Relaxed point defects in OC35Al2Si34 (Pm)

Each is one defect in a periodic cell, named by the atoms that it adds and removes. Nearby atoms may have rearranged, and its site needn't be the most stable one. Unless it was free, the lattice is the bulk crystal's, which may come from another functional.

C in place of one O atom (Al8C141O3Si136, charge -2), relaxed in r2SCAN:
288
Lattice="10.6908 -9.259 -0.0042 10.6908 9.259 -0.0042 -0.0059 0 15.1128" pbc="T T T"
C 10.68 -6.166 -0.003
C 8.015 -4.63 -0.002
C 5.336 -3.073 0
C 10.672 -3.055 -0.001
C 16.01 -3.067 -0.007
C 2.674 -1.618 0.035
C 7.994 -1.59 0.035
C 13.339 -1.588 0.03
C 18.663 -1.597 0.028
C 2.674 1.618 0.035
C 7.994 1.59 0.035
C 13.339 1.587 0.03
C 18.663 1.597 0.029
C 5.336 3.073 0
C 10.672 3.055 -0.001
C 16.01 3.066 -0.007
C 8.015 4.63 -0.002
C 10.68 6.166 -0.003
Si 10.675 -6.175 1.9
Si 8.008 -4.631 1.9
Si 13.348 -4.636 1.892
Si 5.333 -3.092 1.911
Si 10.676 -3.095 1.909
Si 16.026 -3.095 1.904
Si 8.016 -1.561 1.916
Si 13.363 -1.562 1.91
Si 18.722 -1.559 1.904
Si 2.671 -1.55 1.905
Al 0.017 0 1.884
Si 2.671 1.55 1.905
Si 8.016 1.561 1.916
Si 13.363 1.562 1.91
Si 18.722 1.559 1.904
Si 5.333 3.092 1.911
Si 10.676 3.095 1.909
Si 16.026 3.095 1.904
Si 8.008 4.631 1.9
Si 13.348 4.636 1.893
Si 10.675 6.175 1.901
Al 5.354 0 1.962
Al 10.703 0 1.964
Al 16.057 0 1.955
C 9.767 -7.64 2.543
C 12.454 -6.162 2.525
C 9.79 -4.627 2.513
C 15.134 -4.629 2.506
C 7.109 -3.098 2.529
C 12.454 -3.098 2.523
C 17.797 -3.1 2.523
C 4.43 -1.614 2.523
C 9.77 -1.611 2.519
C 15.116 -1.611 2.511
C 7.21 0 2.527
C 12.555 0 2.522
C 17.903 0 2.521
C 4.43 1.613 2.523
C 9.77 1.611 2.519
C 15.116 1.611 2.511
C 7.109 3.098 2.529
C 12.454 3.098 2.523
C 17.798 3.1 2.523
C 9.79 4.627 2.513
C 15.134 4.629 2.506
C 12.454 6.162 2.525
C 9.767 7.639 2.543
C 1.877 0 2.555
Si 9.796 -7.707 4.389
Si 7.123 -6.168 4.406
Si 12.463 -6.174 4.4
Si 9.791 -4.632 4.403
Si 15.137 -4.632 4.398
Si 7.119 -3.09 4.408
Si 12.463 -3.092 4.403
Si 9.792 -1.552 4.393
Si 15.142 -1.551 4.386
Si 4.449 -1.549 4.393
Si 1.798 0 4.392
Si 7.137 0 4.394
Si 12.484 0 4.389
Si 17.839 0 4.384
Si 4.449 1.549 4.393
Si 9.792 1.551 4.393
Si 15.142 1.551 4.386
Si 7.119 3.09 4.408
Si 12.463 3.092 4.403
Si 9.791 4.632 4.403
Si 15.137 4.632 4.398
Si 7.123 6.168 4.406
Si 12.463 6.174 4.401
Si 9.797 7.707 4.389
C 11.582 -7.717 5.033
C 8.901 -6.166 5.048
C 14.248 -6.169 5.037
C 6.227 -4.629 5.04
C 11.574 -4.63 5.037
C 8.902 -3.09 5.042
C 14.247 -3.09 5.032
C 6.236 -1.543 5.031
C 11.579 -1.542 5.025
C 16.926 -1.542 5.021
C 3.576 0 5.047
C 8.914 0 5.036
C 14.259 0 5.027
C 19.607 0 5.036
C 6.236 1.542 5.031
C 11.579 1.542 5.025
C 16.926 1.542 5.021
C 8.902 3.09 5.042
C 14.247 3.089 5.032
C 6.227 4.629 5.04
C 11.574 4.63 5.037
C 8.901 6.166 5.048
C 14.248 6.168 5.037
C 11.582 7.716 5.033
Si 11.581 -7.717 6.911
Si 8.906 -6.17 6.921
Si 6.233 -4.63 6.918
Si 11.578 -4.631 6.915
Si 3.56 -3.087 6.919
Si 8.905 -3.089 6.921
Si 14.252 -3.087 6.912
Si 6.233 -1.542 6.914
Si 11.577 -1.542 6.908
Si 16.928 -1.541 6.904
Si 3.568 0 6.918
Si 8.908 0 6.914
Si 14.255 0 6.905
Si 19.603 0 6.909
Si 6.233 1.542 6.913
Si 11.577 1.542 6.908
Si 16.927 1.541 6.904
Si 3.56 3.087 6.919
Si 8.905 3.088 6.92
Si 14.252 3.087 6.912
Si 6.233 4.629 6.918
Si 11.578 4.631 6.915
Si 8.906 6.17 6.921
Si 11.581 7.717 6.911
C 10.69 -6.17 7.547
C 13.361 -4.626 7.548
C 5.345 -3.088 7.549
C 10.689 -3.087 7.546
C 16.036 -3.086 7.54
C 13.359 -1.542 7.54
C 18.706 -1.544 7.543
C 0.001 0 7.549
C 10.687 0 7.545
C 16.032 0 7.535
C 13.359 1.542 7.54
C 18.706 1.544 7.543
C 5.345 3.088 7.549
C 10.689 3.087 7.546
C 16.036 3.086 7.54
C 13.361 4.626 7.548
C 10.69 6.169 7.547
C 8.012 -4.628 7.56
C 2.674 -1.544 7.551
C 8.015 -1.543 7.551
C 5.348 0 7.553
C 2.674 1.544 7.551
C 8.015 1.543 7.551
C 8.012 4.627 7.56
Si 10.692 -6.173 9.43
Si 8.017 -4.632 9.442
Si 13.363 -4.628 9.432
Si 5.342 -3.089 9.431
Si 10.689 -3.09 9.428
Si 16.036 -3.085 9.423
Si 2.671 -1.544 9.435
Si 8.016 -1.544 9.434
Si 13.362 -1.542 9.424
Si 18.711 -1.54 9.428
Si -0.001 0 9.431
Si 5.34 0 9.433
Si 10.686 0 9.426
Si 16.033 0 9.416
Si 2.671 1.544 9.435
Si 8.016 1.543 9.434
Si 13.362 1.542 9.424
Si 18.711 1.54 9.428
Si 5.342 3.089 9.431
Si 10.689 3.09 9.428
Si 16.036 3.085 9.423
Si 8.017 4.631 9.442
Si 13.363 4.628 9.432
Si 10.692 6.173 9.43
C 9.805 -7.707 10.049
C 15.147 -1.55 10.046
C 17.801 0 10.046
C 15.146 1.55 10.047
C 9.804 7.707 10.05
C 12.475 -6.166 10.06
C 9.799 -4.628 10.069
C 15.146 -4.625 10.061
C 7.123 -3.085 10.074
C 12.469 -3.081 10.065
C 17.814 -3.083 10.066
C 4.461 -1.553 10.059
C 9.803 -1.551 10.055
C 1.778 0 10.056
C 7.12 0 10.064
C 12.463 0 10.056
C 4.461 1.552 10.059
C 9.803 1.551 10.055
C 7.123 3.084 10.073
C 12.469 3.081 10.065
C 17.814 3.083 10.066
C 9.799 4.628 10.069
C 15.146 4.625 10.061
C 12.475 6.166 10.06
Si 9.804 -7.731 11.944
Si 4.438 -1.539 11.946
Si 9.791 -1.541 11.939
Si 15.138 -1.54 11.931
Si 1.786 0 11.949
Si 7.145 0 11.946
Si 12.494 0 11.938
Si 17.843 0 11.932
Si 4.438 1.539 11.946
Si 9.791 1.541 11.939
Si 15.138 1.54 11.931
Si 9.804 7.73 11.944
Si 7.134 -6.174 11.957
Si 12.471 -6.176 11.951
Si 9.796 -4.637 11.959
Si 15.14 -4.629 11.951
Si 7.127 -3.093 11.958
Si 12.472 -3.093 11.95
Si 7.127 3.093 11.958
Si 12.472 3.093 11.95
Si 9.796 4.637 11.959
Si 15.14 4.629 11.951
Si 7.134 6.174 11.957
Si 12.471 6.176 11.95
C 3.578 0 12.511
C 8.927 0 12.508
C 14.271 0 12.501
C 19.596 0 12.481
C 11.592 -7.706 12.571
C 8.907 -6.178 12.589
C 6.232 -4.634 12.59
C 11.578 -4.625 12.586
C 3.565 -3.092 12.587
C 8.906 -3.085 12.588
C 14.249 -3.082 12.582
C 6.232 -1.532 12.598
C 11.577 -1.53 12.592
C 16.917 -1.531 12.588
C 6.232 1.532 12.597
C 11.577 1.53 12.592
C 16.917 1.531 12.587
C 3.565 3.092 12.587
C 8.906 3.085 12.588
C 14.249 3.082 12.582
C 6.232 4.634 12.589
C 11.578 4.624 12.586
C 8.907 6.178 12.589
C 11.592 7.706 12.571
Si 11.639 -1.618 14.449
Si 16.989 -1.621 14.446
Al 14.227 0 14.444
Si 11.639 1.617 14.449
Si 16.989 1.621 14.446
Si 11.594 -7.732 14.485
Si 8.895 -6.179 14.491
Si 14.23 -6.17 14.482
Si 6.236 -4.632 14.48
Si 11.571 -4.638 14.48
Si 8.884 -3.093 14.484
Si 14.226 -3.094 14.477
Si 6.29 -1.616 14.455
Al 3.497 0 14.461
Al 8.875 0 14.451
Al 19.63 0 14.463
Si 6.29 1.616 14.455
Si 8.884 3.093 14.484
Si 14.226 3.093 14.477
Si 6.236 4.632 14.48
Si 11.571 4.638 14.48
Si 8.895 6.179 14.491
Si 14.23 6.17 14.482
Si 11.594 7.732 14.485
C 0.093 0 15.049
O 5.455 0 15.03
O 10.789 0 15.027
O 16.127 0 15.021
C 13.352 -4.623 15.105
C 13.352 4.623 15.105
